Relaxed structures from a DFT study of W in place of Hf at the 180° domain wall on (010) in polar orthorhombic (Pca21) Hf0.5Zr0.5O2

They can include metastable forms and reference structures, such as a clean host or a free molecule. Learned potentials proposed many of the starting structures, and made any amorphous part.

The defect with the wall at one place (Hf27O112WZr28, charge +2), relaxed in r2SCAN+rVV10:
168
Lattice="5.0629 5.2509 0 -5.0629 5.2509 0 0.001 0.0001 35.2089" pbc="T T T"
O -1.218 1.373 0.22
O -3.765 6.511 0.222
O 1.298 6.511 0.222
O -1.218 6.624 0.22
Hf 0.071 2.806 1.154
Zr -2.461 5.075 1.159
Zr 2.602 5.075 1.159
Hf 0.071 8.057 1.154
O -3.117 3.271 2.107
O 1.946 3.271 2.107
O -0.577 4.556 2.136
O -0.577 9.807 2.136
O -0.562 1.932 2.885
O -3.106 5.896 2.91
O 1.957 5.895 2.91
O -0.561 7.183 2.885
Hf 0.093 0.171 3.849
Hf 0.092 5.421 3.849
Zr -2.439 7.701 3.84
Zr 2.624 7.701 3.84
O -1.173 3.859 4.825
O -3.72 4.006 4.824
O 1.342 4.006 4.823
O -1.173 9.11 4.826
O -1.162 1.227 5.237
O -1.162 6.479 5.237
O -3.708 6.637 5.239
O 1.355 6.636 5.239
Hf 0.085 2.788 6.173
Zr -2.444 5.078 6.177
Zr 2.618 5.078 6.176
Hf 0.086 8.039 6.173
O -3.143 3.29 7.177
O 1.92 3.289 7.175
O -0.599 4.525 7.202
O -0.602 9.773 7.204
O -0.579 1.91 7.907
O -3.12 5.903 7.932
O 1.944 5.9 7.934
O -0.577 7.161 7.907
Hf 0.103 0.161 8.865
Hf 0.105 5.409 8.868
Zr -2.425 7.7 8.854
Zr 2.635 7.697 8.857
O -1.167 3.843 9.876
O -3.716 4.009 9.878
O 1.349 4.006 9.881
O -1.165 9.096 9.886
O -1.135 1.209 10.284
O -1.137 6.463 10.278
O -3.682 6.641 10.276
O 1.379 6.64 10.281
Hf 0.103 2.774 11.198
Zr -2.432 5.079 11.196
Zr 2.635 5.072 11.206
Hf 0.102 8.03 11.197
O -3.142 3.297 12.23
O 1.917 3.292 12.24
O -0.61 4.5 12.249
O -0.61 9.745 12.293
O -0.557 7.153 12.947
O -0.557 1.899 12.959
O -3.103 5.908 12.973
O 1.966 5.901 12.972
Hf 0.143 0.154 13.91
Hf 0.125 5.39 13.871
Zr -2.381 7.696 13.886
Zr 2.674 7.705 13.867
O -1.138 3.822 14.935
O -3.68 4.017 14.934
O 1.369 4.012 14.92
O -1.129 9.072 15.032
O -1.091 6.417 15.298
O -3.632 6.649 15.324
O 1.41 6.638 15.294
O -1.091 1.189 15.364
Hf 0.15 2.777 16.238
Zr -2.392 5.067 16.246
Zr 2.616 5.093 16.225
Hf 0.159 7.961 16.237
O -3.098 3.269 17.25
O 1.98 3.303 17.262
O -0.596 4.466 17.334
O -0.467 9.832 17.466
O 1.942 5.931 17.95
O -0.632 7.136 17.919
O -0.455 1.835 18.027
O -3.244 5.875 18.02
Zr 2.69 7.712 18.916
W 0.133 0.159 18.978
Hf 0.138 5.423 18.965
Zr -2.416 7.728 18.963
O 1.404 4.062 19.935
O -3.728 4.156 19.859
O -1.073 9.128 19.866
O -1.147 3.798 19.963
O 3.992 6.334 20.203
O 1.337 1.402 20.285
O -1.135 6.483 20.312
O 1.424 6.723 20.294
Hf 0.14 2.828 21.346
Hf 0.117 8.046 21.345
Zr -2.392 5.114 21.362
Zr 2.651 5.09 21.365
O -3.112 3.313 22.213
O 1.975 3.286 22.235
O -0.55 4.571 22.281
O -0.574 9.797 22.266
O -0.652 1.896 22.931
O -3.158 5.941 23.013
O 1.894 5.935 23.01
O -0.611 7.175 22.991
Hf 0.048 0.188 24.03
Zr 2.574 7.722 24.022
Hf 0.052 5.442 24.052
Zr -2.474 7.717 24.051
O 1.265 3.885 24.911
O -1.254 4.015 24.915
O 3.813 4.022 24.923
O 1.262 9.14 24.907
O -1.222 1.285 25.343
O 1.291 1.376 25.359
O -1.222 6.529 25.37
O 1.298 6.633 25.362
Hf 0.007 2.816 26.347
Zr -2.523 5.082 26.357
Zr 2.543 5.09 26.356
Hf 0.012 8.071 26.35
O -1.87 3.276 27.249
O -1.869 8.529 27.249
O -4.407 4.577 27.277
O 0.654 4.578 27.273
O 0.666 1.935 28.027
O 3.216 5.92 28.048
O 0.666 7.185 28.028
O -1.853 5.916 28.052
Hf 0.012 0.182 29.046
Hf 0.01 5.432 29.043
Zr -2.521 7.716 29.038
Zr 2.542 7.716 29.041
O 1.26 3.873 29.961
O -1.256 4.018 29.96
O 3.807 4.019 29.959
O 1.26 9.124 29.962
O -1.239 1.387 30.385
O -3.785 6.502 30.384
O 1.278 6.501 30.382
O -1.239 6.638 30.385
Hf 0.009 2.807 31.364
Zr -2.522 5.084 31.372
Zr 2.54 5.084 31.372
Hf 0.009 8.058 31.364
O -1.859 3.276 32.291
O -4.402 4.568 32.316
O 0.661 4.568 32.316
O -1.859 8.526 32.29
O 0.679 1.936 33.068
O -1.842 5.903 33.097
O 3.22 5.903 33.097
O 0.679 7.187 33.068
Hf 0.033 0.183 34.059
Hf 0.033 5.434 34.06
Zr -2.497 7.704 34.054
Zr 2.566 7.704 34.053
O -1.191 3.884 34.98
O -3.739 4.001 34.983
O 1.324 4.001 34.983
O -1.191 9.135 34.98
